Relaxed point defects in ZrLiCu4 (F-43m)

Each is one defect in a periodic cell, named by the atoms that it adds and removes. Nearby atoms may have rearranged, and its site needn't be the most stable one. Unless it was free, the lattice is the bulk crystal's, which may come from another functional.

One Li vacancy (Cu32Li7Zr8), relaxed in r2SCAN:
47
Lattice="6.9152 0 -6.9152 -6.9152 -6.9152 0 0 6.9152 -6.9152" pbc="T T T"
Zr 0.042 0.034 -13.784
Zr 3.413 3.394 -13.785
Cu 1.717 1.768 -12.09
Li 5.186 5.183 -12.118
Cu 0.904 -0.844 -11.276
Cu -0.849 0.848 -11.232
Cu 4.317 2.593 -11.233
Cu 2.602 4.311 -11.232
Zr 3.412 0.034 -10.414
Zr 0.037 3.421 -10.41
Zr -3.459 -0.018 -10.35
Cu -0.85 -0.868 -9.523
Cu 0.859 0.848 -9.524
Cu 2.605 2.593 -9.518
Cu 4.313 4.313 -9.509
Li 5.197 1.705 -8.654
Li 1.716 5.17 -8.671
Li 1.746 -1.732 -8.644
Li -1.73 1.734 -8.642
Cu 0.86 -4.322 -7.774
Cu -0.864 -2.602 -7.771
Cu 4.322 -0.867 -7.779
Cu 2.601 0.847 -7.783
Cu 0.859 2.6 -7.774
Cu -0.849 4.32 -7.77
Cu -2.638 -0.884 -7.735
Cu -4.338 0.803 -7.715
Zr -0.023 -0.018 -6.914
Zr 3.472 3.416 -6.929
Cu -0.855 -4.322 -6.062
Cu 0.859 -2.604 -6.059
Cu 2.606 -0.866 -6.063
Cu 4.325 0.847 -6.058
Cu -0.866 2.589 -6.064
Cu 0.889 4.33 -6.068
Cu -2.658 0.803 -6.035
Li -1.702 -1.745 -5.174
Li 1.731 1.713 -5.189
Cu -2.599 -4.315 -4.317
Cu -4.304 -2.585 -4.346
Cu 0.861 -0.863 -4.318
Cu -0.869 0.844 -4.322
Zr -6.904 -3.449 -3.468
Cu -4.309 -4.327 -2.592
Cu -2.602 -2.596 -2.609
Cu -0.861 -0.861 -2.596
Cu 0.864 0.844 -2.588

One Zr vacancy (Cu32Li8Zr7), relaxed in r2SCAN:
47
Lattice="6.9152 0 -6.9152 -6.9152 -6.9152 0 0 6.9152 -6.9152" pbc="T T T"
Zr 3.458 3.458 -13.773
Li 1.582 1.582 -12.249
Li 5.333 5.333 -12.249
Cu 0.881 -0.881 -11.196
Cu -0.881 0.881 -11.196
Cu 4.313 2.602 -11.228
Cu 2.602 4.313 -11.228
Zr 3.458 0.058 -10.373
Zr 0.058 3.458 -10.373
Zr 6.857 3.458 -10.373
Zr 3.458 6.857 -10.373
Cu -0.86 -0.86 -9.521
Cu 0.86 0.86 -9.521
Cu 2.602 2.602 -9.518
Cu 4.313 4.313 -9.518
Li 1.727 -1.727 -8.642
Li -1.727 1.727 -8.642
Li 5.333 1.582 -8.497
Li 1.582 5.333 -8.497
Cu 0.881 -4.281 -7.796
Cu -0.86 -2.605 -7.775
Cu -2.605 -0.86 -7.775
Cu 4.281 -0.881 -7.796
Cu -4.281 0.881 -7.796
Cu 2.605 0.86 -7.775
Cu 0.86 2.605 -7.775
Cu -0.881 4.281 -7.796
Zr 3.458 3.458 -6.973
Zr 0 0 -6.915
Cu 0.86 -2.605 -6.055
Cu 2.605 -0.86 -6.055
Cu -2.605 0.86 -6.055
Cu -0.86 2.605 -6.055
Cu -0.881 -4.281 -6.034
Cu -4.281 -0.881 -6.034
Cu 4.281 0.881 -6.034
Cu 0.881 4.281 -6.034
Li -1.727 -1.727 -5.188
Li 1.727 1.727 -5.188
Cu -2.603 -4.312 -4.312
Cu -4.312 -2.603 -4.312
Cu 0.86 -0.86 -4.31
Cu -0.86 0.86 -4.31
Cu -4.312 -4.312 -2.603
Cu -2.603 -2.603 -2.603
Cu -0.881 -0.881 -2.635
Cu 0.881 0.881 -2.635

One Cu vacancy (Cu31Li8Zr8), relaxed in r2SCAN:
47
Lattice="6.9152 0 -6.9152 -6.9152 -6.9152 0 0 6.9152 -6.9152" pbc="T T T"
Zr 3.465 3.465 -13.816
Li 1.731 1.731 -12.1
Li 5.191 5.191 -12.128
Cu 0.849 -0.862 -11.227
Cu -0.862 0.849 -11.227
Cu 4.332 2.64 -11.19
Cu 2.64 4.332 -11.19
Zr 3.465 0.015 -10.365
Zr 0.015 3.465 -10.365
Cu -0.891 -0.891 -9.526
Cu 0.856 0.856 -9.514
Cu 2.64 2.64 -9.498
Li 1.732 -1.73 -8.645
Li -1.73 1.732 -8.645
Li 5.191 1.702 -8.639
Li 1.702 5.191 -8.639
Cu 0.849 -4.312 -7.777
Cu -0.891 -2.611 -7.806
Cu -2.611 -0.891 -7.806
Cu 4.314 -0.859 -7.774
Cu -4.312 0.849 -7.777
Cu 2.603 0.864 -7.778
Cu 0.864 2.603 -7.778
Cu -0.859 4.314 -7.774
Zr -3.463 -3.463 -6.887
Zr -0.012 -0.012 -6.927
Cu -0.862 -4.312 -6.066
Cu 0.856 -2.599 -6.059
Cu -4.312 -0.862 -6.066
Cu 2.603 -0.863 -6.051
Cu -2.599 0.856 -6.059
Cu 4.31 0.859 -6.056
Cu -0.863 2.603 -6.051
Cu 0.859 4.31 -6.056
Li -1.73 -1.73 -5.183
Li 1.722 1.722 -5.193
Cu -2.597 -4.315 -4.315
Cu -4.315 -2.597 -4.315
Cu 0.864 -0.863 -4.312
Cu -0.863 0.864 -4.312
Zr -3.463 -6.887 -3.463
Zr -6.887 -3.463 -3.463
Cu -4.315 -4.315 -2.597
Cu -2.601 -2.601 -2.601
Cu -0.859 -0.859 -2.601
Cu 0.859 0.859 -2.605
Zr 0 0 0
